Relaxed point defects in LaBiO3 (R3c)

Each is one defect in a periodic cell, named by the atoms that it adds and removes. Nearby atoms may have rearranged, and its site needn't be the most stable one. Unless it was free, the lattice is the bulk crystal's, which may come from another functional.

Hf in place of one La atom (Bi12HfLa11O36, charge +1), relaxed in r2SCAN:
60
Lattice="-3.1715 1.8311 -9.8322 -6.343 -7.3243 -4.9161 -9.5145 5.4932 0" pbc="T T T"
Hf -9.499 -5.486 -14.567
Bi -12.492 -3.682 -13.994
O -10.08 -4.022 -13.047
O -17.452 -0.227 -13.048
O -13.49 -1.492 -12.91
La -9.464 -1.792 -12.344
Bi -12.685 -0.038 -11.507
O -11.722 2.498 -10.551
O -8.635 -3.266 -10.486
O -11.208 -1.894 -10.527
O -15.077 -0.363 -10.516
O -8.709 -0.342 -10.457
O -14.383 3.634 -10.541
O -12.15 5.524 -10.486
La -15.847 1.836 -9.927
La -9.485 1.862 -9.895
Bi -12.718 3.813 -9.117
Bi -9.537 -1.819 -9.041
O -7.256 -5.053 -8.117
O -13.447 -2.173 -8.097
O -10.444 0.42 -8.065
O -4.143 0.584 -8.117
O -14.176 1.775 -8.082
O -11.052 -3.741 -8.01
O -7.158 -2.191 -7.971
O -10.301 3.334 -8.049
O -7.852 1.782 -7.945
La -9.51 -5.476 -7.486
La -12.715 0.004 -7.497
La -6.374 -0.003 -7.395
La -9.483 5.455 -7.431
Bi -6.368 -3.726 -6.613
Bi -12.757 -3.594 -6.631
Bi -9.541 1.847 -6.587
Bi -3.158 1.819 -6.527
O -8.672 -3.987 -5.592
O -11.79 -1.491 -5.604
O -14.545 -0.489 -5.578
O -12.149 1.38 -5.595
O -5.503 1.486 -5.557
O -8.669 4.036 -5.571
O -11.229 5.438 -5.595
O -5.486 -1.416 -5.53
O -8.04 0.01 -5.508
La -9.484 -1.817 -4.988
La -12.719 3.629 -4.99
La -6.374 3.651 -5.027
Bi -12.763 -0.153 -4.167
Bi -6.328 0.025 -4.079
Bi -9.561 5.483 -4.104
O -7.304 2.288 -3.165
O -11.013 3.552 -3.218
O -7.827 -1.855 -3.117
O -10.392 -0.388 -3.137
O -3.901 -0.324 -3.131
O -4.022 -3.245 -3.038
La -9.546 1.795 -2.618
Bi -3.076 -1.814 -1.676
O -1.803 0.466 -0.65
O -4.635 1.606 -0.649

Hf in place of one La atom (Bi12HfLa11O36, charge -1), relaxed in r2SCAN:
60
Lattice="-3.1715 1.8311 -9.8322 -6.343 -7.3243 -4.9161 -9.5145 5.4932 0" pbc="T T T"
Bi -12.547 -3.684 -13.989
O -10.124 -3.942 -13.359
O -17.529 -0.165 -13.223
O -13.503 -1.438 -12.845
La -9.365 -1.878 -12.442
La -15.834 -1.769 -12.149
Bi -12.494 -0.07 -11.5
Bi -6.265 0.08 -11.391
O -11.155 -2.069 -10.641
O -8.559 -3.25 -10.535
O -8.783 -0.337 -10.492
O -11.653 2.563 -10.511
O -14.339 3.633 -10.46
O -12.164 5.476 -10.483
O -14.993 -0.353 -10.332
La -15.802 1.85 -9.928
La -9.464 1.874 -9.843
Hf -3.25 1.859 -9.79
Bi -9.548 -1.851 -9.124
Bi -12.643 3.842 -9.076
Bi -15.642 -1.641 -8.596
O -7.336 -5.099 -8.185
O -13.39 -2.09 -8.179
O -4.225 0.583 -8.191
O -10.45 0.443 -8.052
O -7.741 1.737 -8.059
O -11.101 -3.73 -8.024
O -7.151 -2.266 -7.991
O -14.167 1.725 -7.959
O -10.224 3.399 -8.002
La -6.402 -0.089 -7.397
La -12.63 0.081 -7.214
Bi -6.403 -3.855 -6.598
Bi -12.784 -3.573 -6.629
Bi -3.215 1.743 -6.612
Bi -9.497 1.917 -6.537
O -15.126 -0.858 -6.429
O -11.525 5.556 -5.812
O -8.758 -4.007 -5.65
O -8.005 -0.124 -5.573
O -8.673 4.014 -5.574
O -11.864 -1.468 -5.512
O -5.446 -1.495 -5.458
O -5.505 1.41 -5.525
O -11.645 1.571 -5.486
La -6.415 3.605 -5.053
La -9.561 -1.819 -4.969
La -12.635 3.656 -4.905
Bi -6.369 -0.087 -4.078
Bi -12.911 -0.047 -3.957
O -7.715 -2.04 -3.182
O -7.371 2.361 -3.16
O -9.9 -0.377 -3.105
O -11.014 3.753 -3.055
O -3.917 -3.225 -2.968
O -4.008 -0.337 -3.016
La -9.599 1.845 -2.586
La -3.258 1.847 -2.572
O -2.021 0.388 -0.672
O -4.745 1.725 -0.661

Hf in place of one La atom (Bi12HfLa11O36, charge -3), loosely relaxed in r2SCAN:
60
Lattice="-3.1715 1.8311 -9.8322 -6.343 -7.3243 -4.9161 -9.5145 5.4932 0" pbc="T T T"
Bi -12.235 -3.74 -13.935
O -13.453 -1.339 -12.999
O -17.297 -0.271 -12.939
O -10.044 -4.17 -12.83
La -9.587 -1.789 -12.272
Bi -6.352 -0.061 -11.478
Bi -12.68 0.028 -11.483
Bi -9.254 -5.549 -11.177
O -11.444 -1.743 -10.685
O -15.081 -0.427 -10.562
O -8.762 -0.219 -10.555
O -11.577 2.451 -10.622
O -14.313 3.502 -10.608
O -8.616 -3.177 -10.47
O -12.089 5.49 -10.477
La -12.695 -3.567 -9.934
La -9.351 1.928 -9.886
O -5.138 1.653 -9.844
La -6.309 -3.666 -9.615
Hf -12.622 7.094 -9.38
Bi -12.663 3.534 -9.092
O -7.843 -5.452 -8.941
Bi -9.194 -1.712 -8.886
O -7.045 -1.591 -8.57
O -13.805 1.698 -8.398
O -10.283 3.293 -8.12
O -11.239 -3.592 -8.037
O -13.577 -2.112 -8.034
O -10.372 0.393 -7.995
O -7.86 1.794 -7.899
O -3.805 0.346 -7.805
La -9.716 -5.263 -7.566
La -12.644 -0.041 -7.46
La -9.353 5.382 -7.494
La -6.145 0.188 -7.411
O -8.799 -3.088 -6.761
Bi -12.904 -3.523 -6.595
Bi -9.494 1.88 -6.531
Bi -6.99 -4.198 -5.873
O -11.207 5.147 -5.755
O -8.609 3.972 -5.693
O -12.278 1.363 -5.587
O -11.839 -1.483 -5.541
O -5.477 -1.174 -5.532
O -8.005 0.191 -5.492
O -14.657 -0.608 -5.366
O -5.304 1.645 -5.386
La -3.351 -1.917 -4.99
La -9.448 -1.719 -4.984
Bi -9.757 5.528 -4.178
Bi -12.809 -0.143 -4.08
Bi -6.332 0.116 -4.035
O -10.427 -0.229 -3.251
O -7.367 2.357 -3.151
O -11.118 3.53 -3.239
O -4.163 -3.257 -3.094
O -7.822 -1.685 -3.096
O -3.944 -0.309 -3.013
La -9.596 1.848 -2.612
O -4.509 1.737 -0.575

Hf in place of one La atom (Bi12HfLa11O36, charge -2, atomic moments summing to 0.7 μB), relaxed in r2SCAN:
60
Lattice="-3.1715 1.8311 -9.8322 -6.343 -7.3243 -4.9161 -9.5145 5.4932 0" pbc="T T T"
Bi -12.567 -3.718 -14.007
O -10.141 -3.999 -13.317
O -17.541 -0.308 -13.332
O -13.488 -1.408 -12.802
La -9.392 -1.892 -12.316
La -15.836 -1.721 -12.143
Bi -12.536 0.015 -11.455
Bi -6.241 0.08 -11.366
O -11.213 -1.989 -10.584
O -11.641 2.569 -10.573
O -12.294 5.433 -10.539
O -8.763 -0.378 -10.415
O -14.385 3.574 -10.438
O -8.709 -3.262 -10.339
O -14.98 -0.351 -10.292
La -6.372 -3.658 -9.873
La -9.432 1.878 -9.924
Hf -3.25 1.806 -9.818
Bi -12.672 3.789 -9.101
Bi -9.68 -1.805 -9.014
Bi -15.556 -1.651 -8.591
O -11.104 -3.839 -8.162
O -13.358 -2.091 -8.238
O -4.238 0.526 -8.195
O -7.643 1.752 -8.227
O -7.259 -5.114 -8.112
O -10.513 0.549 -8.143
O -10.105 3.477 -8.12
O -7.173 -2.287 -7.903
O -14.148 1.728 -7.937
La -9.524 -5.469 -7.52
La -6.429 -0.086 -7.432
La -12.62 0.086 -7.016
Bi -12.647 -3.566 -6.677
Bi -3.267 1.74 -6.633
Bi -9.558 1.998 -6.62
Bi -6.367 -3.809 -6.544
O -15.01 -0.886 -6.356
O -11.528 -1.773 -5.977
O -11.59 1.873 -5.765
O -11.52 5.597 -5.784
O -8.7 -4.006 -5.658
O -7.987 -0.097 -5.578
O -5.471 1.424 -5.622
O -8.737 4.05 -5.555
O -5.455 -1.477 -5.473
La -6.453 3.603 -5.112
La -9.481 -1.841 -4.939
La -3.142 -1.765 -4.885
Bi -6.376 -0.027 -4.093
Bi -13.15 -0.093 -3.548
O -7.381 2.307 -3.318
O -7.667 -1.942 -3.072
O -9.991 -0.345 -3.115
O -4.005 -0.306 -2.955
O -11.026 3.739 -3.045
O -3.938 -3.174 -2.949
La -9.569 1.878 -2.614
O -2.009 0.402 -0.696
O -4.721 1.788 -0.722

Hf in place of one La atom (Bi12HfLa11O36, atomic moments summing to 0.7 μB), relaxed in r2SCAN:
60
Lattice="-3.1715 1.8311 -9.8322 -6.343 -7.3243 -4.9161 -9.5145 5.4932 0" pbc="T T T"
Bi -12.552 -3.709 -13.959
O -17.479 -0.18 -13.155
O -10.12 -4.037 -13.142
O -13.49 -1.465 -12.9
La -9.433 -1.835 -12.397
La -15.818 -1.799 -12.338
Bi -12.59 -0.043 -11.516
O -11.171 -1.969 -10.596
O -8.607 -3.267 -10.541
O -15.057 -0.332 -10.508
O -8.729 -0.341 -10.484
O -11.683 2.519 -10.54
O -14.357 3.633 -10.511
O -12.16 5.491 -10.489
La -15.831 1.857 -9.918
La -9.486 1.855 -9.864
Hf -3.218 1.841 -9.74
Bi -9.501 -1.841 -9.081
Bi -12.69 3.812 -9.096
Bi -15.855 -1.775 -8.99
O -7.341 -5.063 -8.159
O -13.397 -2.136 -8.121
O -4.151 0.519 -8.108
O -11.055 -3.722 -7.985
O -7.18 -2.212 -8.032
O -10.442 0.429 -8.025
O -14.178 1.723 -8.03
O -7.813 1.75 -7.986
O -10.267 3.367 -8.012
La -6.377 -0.074 -7.396
La -12.705 0.004 -7.325
Bi -6.393 -3.887 -6.603
Bi -12.777 -3.57 -6.623
Bi -3.171 1.804 -6.587
Bi -9.522 1.859 -6.567
O -14.972 -0.58 -6.034
O -8.701 -4.042 -5.589
O -8.016 -0.06 -5.55
O -8.657 4.085 -5.57
O -11.23 5.508 -5.592
O -11.849 -1.464 -5.494
O -5.44 -1.413 -5.498
O -11.89 1.469 -5.498
O -5.493 1.485 -5.539
La -9.514 -1.83 -4.995
La -12.673 3.663 -4.956
La -6.37 3.655 -5.025
Bi -6.339 -0.011 -4.088
Bi -12.775 -0.015 -3.986
O -7.764 -1.94 -3.158
O -7.322 2.331 -3.161
O -11.011 3.648 -3.152
O -10.118 -0.376 -3.146
O -3.953 -0.333 -3.073
O -3.977 -3.233 -3.026
La -9.55 1.835 -2.604
La -3.232 1.844 -2.547
Bi -3.081 -1.786 -1.622
O -1.965 0.367 -0.613
O -4.709 1.66 -0.624
